Relaxed surfaces of Sr2Y2O5 (Cmce)

Miller indices refer to the conventional cell with roughly a = 12.1 Å, b = 6.5 Å, c = 6.5 Å. A slab's termination, or an adsorbate's site, needn't be the most stable one. Unless it was free, the lattice is the bulk crystal's, which may come from another functional.

A (100) slab (20 O, 8 Sr and 8 Y atoms), relaxed in r2SCAN with the first 12 atoms held:
36
Lattice="6.4784 0 0 0 6.4877 0 0 0 26.3889" pbc="T T F"
O 1.001 0.982 11.662
O 4.24 2.262 11.662
O 2.239 4.225 11.662
O 5.478 5.506 11.662
Sr 3.239 0 12.636
Sr 0 3.244 12.636
Sr 0 0 13.753
Sr 3.239 3.244 13.753
O 4.24 0.982 14.726
O 1.001 2.262 14.726
O 5.478 4.225 14.726
O 2.239 5.506 14.726
Sr 3.239 0 7.864
Sr 0 3.244 7.864
O 1.032 1.039 8.685
O 4.272 2.205 8.685
O 2.207 4.282 8.685
O 5.446 5.449 8.685
O 3.239 0 10.179
Y 5.409 1.072 10.17
Y 2.169 2.172 10.17
O 0 3.244 10.179
Y 4.309 4.316 10.17
Y 1.07 5.415 10.17
O 0 0 16.21
Y 2.169 1.072 16.219
Y 5.409 2.172 16.219
O 3.239 3.244 16.21
Y 1.07 4.316 16.219
Y 4.309 5.415 16.219
O 4.272 1.039 17.703
O 1.032 2.205 17.703
O 5.446 4.282 17.703
O 2.207 5.449 17.703
Sr 0 0 18.525
Sr 3.239 3.244 18.525

A (001) slab (40 O, 16 Sr and 16 Y atoms), relaxed in r2SCAN:
72
Lattice="6.4784 0 0 0 12.1056 0 0 0 28.3754" pbc="T T F"
O 0.97 0 7.346
Sr 0.061 2.209 7.795
Sr 0.061 9.896 7.795
O 0.709 4.516 8.739
O 0.709 7.59 8.739
Y 2.547 0 8.81
O 4.43 1.485 8.802
O 4.43 10.621 8.802
Y 5.56 6.053 8.955
Y 2.071 6.053 9.843
O 1.085 1.46 9.901
O 4.115 4.706 9.925
O 4.115 7.4 9.925
O 1.085 10.646 9.901
Y 5.483 0 10.038
Sr 3.239 2.571 10.738
Sr 3.239 9.535 10.738
O 3.334 0 11.019
Sr 6.456 3.54 10.96
O 6.441 6.053 10.966
Sr 6.456 8.565 10.96
O 2.165 4.565 11.869
O 2.165 7.541 11.869
O 5.576 1.468 11.959
Y 4.256 6.053 12.016
O 5.576 10.638 11.959
Y 1.213 0 12.063
Y 4.385 0 13.123
Y 1.044 6.053 13.093
O 2.282 1.49 13.244
O 5.43 4.546 13.178
O 5.43 7.56 13.178
O 2.282 10.616 13.244
O 3.179 6.053 14.128
O 0.06 0 14.247
Sr 0.009 2.474 14.221
Sr 3.231 3.579 14.155
Sr 3.231 8.527 14.155
Sr 0.009 9.632 14.221
O 0.957 4.563 15.131
O 0.957 7.543 15.131
O 4.288 1.507 15.198
O 4.288 10.599 15.198
Y 2.195 0 15.283
Y 5.333 6.053 15.252
Y 2.026 6.053 16.313
Y 5.462 0 16.359
O 4.141 4.585 16.417
O 4.141 7.521 16.417
O 1.074 1.488 16.506
O 1.074 10.618 16.506
O 3.277 0 17.409
Sr 3.261 2.513 17.415
O 6.384 6.053 17.356
Sr 3.261 9.593 17.415
Sr 0 3.482 17.637
Sr 0 8.623 17.637
Y 4.235 6.053 18.337
Y 1.168 0 18.532
O 5.603 1.347 18.45
O 2.154 4.593 18.475
O 2.154 7.513 18.475
O 5.603 10.759 18.45
Y 4.158 0 19.42
O 2.53 1.537 19.636
O 5.287 4.568 19.573
Y 0.692 6.053 19.566
O 5.287 7.538 19.573
O 2.53 10.568 19.636
Sr 3.178 3.844 20.581
Sr 3.178 8.262 20.581
O 2.269 6.053 21.03

A (010) slab (40 O, 16 Sr and 16 Y atoms), relaxed in r2SCAN:
72
Lattice="6.4877 0 0 0 12.1056 0 0 0 28.3568" pbc="T T F"
O 3.849 6.053 7.371
Sr 2.87 3.819 7.759
Sr 2.87 8.287 7.759
O 2.482 1.539 8.789
O 0.932 4.602 8.781
Y 5.506 6.053 8.78
O 0.932 7.504 8.781
O 2.482 10.567 8.789
Y 4.117 0 8.979
Y 1.122 0 9.867
O 5.579 1.349 9.91
O 4.144 4.572 9.858
O 4.144 7.533 9.858
O 5.579 10.756 9.91
Y 2.08 6.053 10.008
Sr 6.466 3.482 10.712
Sr 6.466 8.623 10.712
O 3.243 0 10.987
Sr 3.261 2.519 10.993
O 6.446 6.053 11.003
Sr 3.261 9.587 10.993
O 1.008 1.483 11.892
O 1.008 10.623 11.892
Y 5.426 0 12.033
O 2.249 4.574 11.95
O 2.249 7.531 11.95
Y 4.362 6.053 12.051
Y 2.156 0 13.095
Y 1.068 6.053 13.105
O 4.232 1.498 13.176
O 5.477 4.558 13.213
O 5.477 7.548 13.213
O 4.232 10.608 13.176
O 0.005 0 14.142
Sr 0.014 2.478 14.115
Sr 0.014 9.628 14.115
Sr 3.258 3.575 14.242
O 3.249 6.053 14.215
Sr 3.258 8.531 14.242
O 2.233 1.495 15.144
O 2.233 10.61 15.144
O 0.988 4.555 15.181
O 0.988 7.551 15.181
Y 4.312 0 15.252
Y 5.4 6.053 15.262
Y 1.118 0 16.305
Y 2.182 6.053 16.324
O 5.493 1.479 16.407
O 5.493 10.627 16.407
O 4.251 4.57 16.465
O 4.251 7.535 16.465
O 3.202 0 17.354
Sr 0.017 3.534 17.364
O -0.001 6.053 17.369
Sr 0.017 8.572 17.364
Sr 3.222 2.57 17.645
Sr 3.222 9.535 17.645
Y 5.324 0 18.349
O 2.336 4.704 18.446
O 2.336 7.402 18.446
O 0.9 1.48 18.499
Y 4.365 6.053 18.49
O 0.9 10.625 18.499
Y 0.873 6.053 19.378
Y 2.262 0 19.576
O 4.176 1.451 19.576
O 5.726 4.514 19.568
O 5.726 7.592 19.568
O 4.176 10.655 19.576
Sr 6.114 2.234 20.597
Sr 6.114 9.872 20.597
O 0.605 0 20.986

A (110) slab (40 O, 16 Sr and 16 Y atoms), relaxed in r2SCAN with the first 30 atoms held:
72
Lattice="6.865 0 0 0 12.9754 0 0 0 26.8238" pbc="T T F"
Y 4.822 1.092 11.518
Y 4.822 7.579 11.518
Sr 0.648 3.244 11.72
Sr 0.648 9.732 11.72
O 2.963 2.262 11.825
O 2.963 8.75 11.825
O 6.182 5.506 12.143
O 6.182 11.994 12.143
Sr 1.632 0 12.247
Sr 1.632 6.488 12.247
Y 4.323 4.336 12.449
Y 4.323 10.823 12.449
O 5.598 2.262 13.235
O 5.598 8.75 13.235
O 3.808 0 13.412
O 3.808 6.488 13.412
O 2.019 4.225 13.589
O 2.019 10.713 13.589
Y 3.293 2.152 14.374
Y 3.293 8.64 14.374
Sr 5.984 0 14.576
Sr 5.984 6.488 14.576
O 1.434 0.982 14.681
O 1.434 7.469 14.681
O 4.654 4.225 14.999
O 4.654 10.713 14.999
Sr 0.104 3.244 15.103
Sr 0.104 9.732 15.103
Y 2.795 5.396 15.305
Y 2.795 11.884 15.305
O 0.553 0.561 7.916
O 4.842 4.149 8.08
O 4.833 10.747 8.147
Sr 2.75 12.493 8.409
Y 6.342 2.348 8.687
Sr 2.467 6.098 8.722
Y 6.155 8.986 8.719
O 4.568 7.42 9.044
O 4.548 0.973 9.051
O 0.879 10.555 9.12
O 0.874 4.132 9.197
Y 6.223 12.221 9.16
Sr 3.167 3.014 9.397
Y 5.783 5.344 9.541
Sr 3.124 9.609 9.512
O 0.585 7.336 9.653
O 0.093 1.129 10.521
O 5.297 3.328 10.605
O 5.397 9.545 10.635
O 3.492 5.513 10.749
O 3.283 11.817 10.769
O 4.124 0.975 16.075
O 4.333 7.646 16.055
O 2.319 3.16 16.219
O 2.219 9.918 16.189
O 0.658 5.359 16.303
O 0.167 12.127 17.171
Y 1.833 1.144 17.283
Sr 4.492 9.854 17.312
Sr 4.449 3.474 17.427
O 6.742 2.356 17.627
Y 1.393 7.242 17.664
O 6.738 8.908 17.704
O 3.068 5.515 17.773
O 3.049 12.043 17.78
Sr 5.149 0.389 18.101
Y 1.274 4.139 18.137
Y 1.462 10.477 18.105
Sr 4.867 6.97 18.415
O 2.774 2.339 18.744
O 2.783 8.716 18.677
O 0.198 5.927 18.908
